Relaxed structures from a DFT study of cyclo[CCCH(O)CHCHCH] adsorbed on Rh(211)

They can include metastable forms and reference structures, such as a clean host or a free molecule. Learned potentials proposed many of the starting structures, and made any amorphous part.

A slab (C6H4ORh72), relaxed in rev-vdW-DF2 with the first 36 atoms held:
83
Lattice="10.4379 0 0 -2.0876 10.227 0 0 0 25" pbc="T T F"
Rh 9.394 0.852 6
Rh 7.307 2.557 6
Rh 5.219 4.261 6
Rh 3.131 5.966 6
Rh 1.044 7.67 6
Rh -1.044 9.375 6
Rh 3.479 0 6.778
Rh 1.392 1.704 6.778
Rh -0.696 3.409 6.778
Rh 7.654 5.114 6.778
Rh 5.567 6.818 6.778
Rh 3.479 8.523 6.778
Rh 5.915 0.852 7.556
Rh 3.827 2.557 7.556
Rh 1.74 4.261 7.556
Rh -0.348 5.966 7.556
Rh 8.002 7.67 7.556
Rh 5.915 9.375 7.556
Rh 0 0 8.334
Rh 8.35 1.704 8.334
Rh 6.263 3.409 8.334
Rh 4.175 5.114 8.334
Rh 2.088 6.818 8.334
Rh 0 8.523 8.334
Rh 2.436 0.852 9.112
Rh 0.348 2.557 9.112
Rh 8.698 4.261 9.112
Rh 6.611 5.966 9.112
Rh 4.523 7.67 9.112
Rh 2.436 9.375 9.112
Rh 6.959 0 9.89
Rh 4.871 1.704 9.89
Rh 2.783 3.409 9.89
Rh 0.696 5.114 9.89
Rh -1.392 6.818 9.89
Rh 6.959 8.523 9.89
Rh 9.398 0.857 10.634
Rh 3.125 5.953 10.634
Rh 1.024 7.655 10.643
Rh -1.051 9.376 10.64
Rh 7.284 2.547 10.678
Rh 5.207 4.242 10.668
Rh 1.374 1.692 11.4
Rh 9.718 3.39 11.407
Rh 7.627 5.092 11.435
Rh 5.558 6.802 11.399
Rh 3.466 8.498 11.403
Rh 1.367 10.201 11.398
Rh 5.916 0.839 12.169
Rh 3.811 2.551 12.181
Rh 1.744 4.255 12.182
Rh -0.332 5.951 12.207
Rh 8.002 7.671 12.169
Rh 5.922 9.37 12.16
Rh 2.061 6.843 12.939
Rh 8.353 1.697 13.024
Rh -0.017 8.524 13.027
Rh 8.329 10.218 13.031
Rh 6.301 3.407 13.11
Rh 4.164 5.092 13.064
Rh 2.399 0.809 13.687
Rh 0.307 2.546 13.701
Rh 8.744 4.272 13.725
Rh 2.417 9.382 13.697
Rh 6.601 5.981 13.816
Rh 4.454 7.716 13.771
Rh 4.802 1.594 14.425
Rh 9.018 6.796 14.421
Rh 6.935 8.512 14.418
Rh 4.85 10.178 14.407
Rh 2.71 3.234 14.482
Rh 0.827 5.164 14.477
C 3.875 6.19 14.928
C 5.035 5.371 14.962
O 5.915 3.129 15.24
C 2.639 5.872 15.677
C 5.157 4.18 15.873
H 2.097 6.706 16.139
C 3.766 3.683 16.26
C 2.644 4.581 16.333
H 5.731 4.46 16.783
H 3.77 2.852 16.975
H 1.851 4.361 17.053

A slab (C6H4ORh72), relaxed in rev-vdW-DF2 with the first 36 atoms held:
83
Lattice="10.4379 0 0 -2.0876 10.227 0 0 0 25" pbc="T T F"
Rh 9.394 0.852 6
Rh 7.307 2.557 6
Rh 5.219 4.261 6
Rh 3.131 5.966 6
Rh 1.044 7.67 6
Rh -1.044 9.375 6
Rh 3.479 0 6.778
Rh 1.392 1.704 6.778
Rh -0.696 3.409 6.778
Rh 7.654 5.114 6.778
Rh 5.567 6.818 6.778
Rh 3.479 8.523 6.778
Rh 5.915 0.852 7.556
Rh 3.827 2.557 7.556
Rh 1.74 4.261 7.556
Rh -0.348 5.966 7.556
Rh 8.002 7.67 7.556
Rh 5.915 9.375 7.556
Rh 0 0 8.334
Rh 8.35 1.704 8.334
Rh 6.263 3.409 8.334
Rh 4.175 5.114 8.334
Rh 2.088 6.818 8.334
Rh 0 8.523 8.334
Rh 2.436 0.852 9.112
Rh 0.348 2.557 9.112
Rh 8.698 4.261 9.112
Rh 6.611 5.966 9.112
Rh 4.523 7.67 9.112
Rh 2.436 9.375 9.112
Rh 6.959 0 9.89
Rh 4.871 1.704 9.89
Rh 2.783 3.409 9.89
Rh 0.696 5.114 9.89
Rh -1.392 6.818 9.89
Rh 6.959 8.523 9.89
Rh 7.305 2.542 10.627
Rh 1.044 7.665 10.642
Rh -1.05 9.37 10.645
Rh 9.374 0.842 10.659
Rh 5.206 4.248 10.662
Rh 3.138 5.937 10.691
Rh 1.359 1.681 11.39
Rh 9.711 3.392 11.425
Rh 7.644 5.095 11.424
Rh 5.558 6.79 11.441
Rh 3.468 8.488 11.4
Rh 1.376 10.199 11.411
Rh 5.911 0.828 12.155
Rh 3.789 2.545 12.15
Rh 1.728 4.26 12.167
Rh -0.36 5.95 12.172
Rh 8 7.674 12.169
Rh 5.905 9.389 12.198
Rh 10.417 0.004 13.026
Rh 8.323 1.726 13.036
Rh 6.257 3.425 12.951
Rh 2.092 6.808 13.025
Rh -0.003 8.516 13.018
Rh 4.221 5.127 13.143
Rh 2.331 0.829 13.69
Rh 0.387 2.57 13.698
Rh 4.537 7.715 13.72
Rh 2.449 9.274 13.704
Rh 6.659 5.985 13.818
Rh 8.743 4.271 13.895
Rh 4.691 1.485 14.351
Rh 0.726 5.112 14.412
Rh -1.358 6.86 14.415
Rh 6.949 8.532 14.426
Rh 6.967 0.102 14.491
Rh 2.746 3.326 14.45
C 5.985 2.838 14.912
C 7.296 2.259 14.953
O 4.264 4.556 15.205
C 8.28 3.099 15.652
C 5.494 4.012 15.724
C 6.605 5.06 15.746
C 7.944 4.47 15.946
H 9.169 2.646 16.1
H 6.393 5.897 16.427
H 8.639 5.021 16.59
H 5.262 3.69 16.764

A slab (C6H4ORh72), relaxed in rev-vdW-DF2 with the first 36 atoms held:
83
Lattice="10.4379 0 0 -2.0876 10.227 0 0 0 25" pbc="T T F"
Rh 9.394 0.852 6
Rh 7.307 2.557 6
Rh 5.219 4.261 6
Rh 3.131 5.966 6
Rh 1.044 7.67 6
Rh -1.044 9.375 6
Rh 3.479 0 6.778
Rh 1.392 1.704 6.778
Rh -0.696 3.409 6.778
Rh 7.654 5.114 6.778
Rh 5.567 6.818 6.778
Rh 3.479 8.523 6.778
Rh 5.915 0.852 7.556
Rh 3.827 2.557 7.556
Rh 1.74 4.261 7.556
Rh -0.348 5.966 7.556
Rh 8.002 7.67 7.556
Rh 5.915 9.375 7.556
Rh 0 0 8.334
Rh 8.35 1.704 8.334
Rh 6.263 3.409 8.334
Rh 4.175 5.114 8.334
Rh 2.088 6.818 8.334
Rh 0 8.523 8.334
Rh 2.436 0.852 9.112
Rh 0.348 2.557 9.112
Rh 8.698 4.261 9.112
Rh 6.611 5.966 9.112
Rh 4.523 7.67 9.112
Rh 2.436 9.375 9.112
Rh 6.959 0 9.89
Rh 4.871 1.704 9.89
Rh 2.783 3.409 9.89
Rh 0.696 5.114 9.89
Rh -1.392 6.818 9.89
Rh 6.959 8.523 9.89
Rh 9.39 0.847 10.643
Rh 3.126 5.956 10.639
Rh 1.037 7.658 10.643
Rh -1.054 9.366 10.642
Rh 7.286 2.55 10.669
Rh 5.215 4.242 10.661
Rh 1.373 1.681 11.397
Rh 9.719 3.389 11.397
Rh 7.621 5.092 11.424
Rh 5.553 6.77 11.445
Rh 3.468 8.49 11.416
Rh 1.373 10.202 11.4
Rh 5.909 0.84 12.181
Rh 3.825 2.55 12.163
Rh 1.729 4.256 12.165
Rh -0.355 5.964 12.16
Rh 7.995 7.668 12.174
Rh 5.884 9.339 12.181
Rh 10.434 -0.001 13.023
Rh 8.345 1.677 13.004
Rh 4.188 5.096 13.037
Rh 2.077 6.798 12.984
Rh 0 8.53 13.011
Rh 6.323 3.434 13.207
Rh 2.398 0.825 13.706
Rh 0.319 2.53 13.696
Rh 8.772 4.256 13.702
Rh 2.408 9.338 13.69
Rh 4.484 7.662 13.784
Rh 6.694 6.051 13.91
Rh 4.771 1.623 14.424
Rh 2.721 3.388 14.414
Rh 0.685 5.08 14.418
Rh -1.298 6.858 14.411
Rh 6.959 8.599 14.423
Rh 4.828 10.197 14.414
C 4.335 4.494 15.006
C 5.325 3.448 15.072
C 6.663 3.689 15.512
O 3.789 6.86 15.5
H 7.321 2.874 15.824
C 6.995 5.055 15.882
C 4.495 5.724 15.917
C 5.985 6.05 15.956
H 7.967 5.234 16.352
H 6.211 6.966 16.514
H 4.14 5.476 16.945
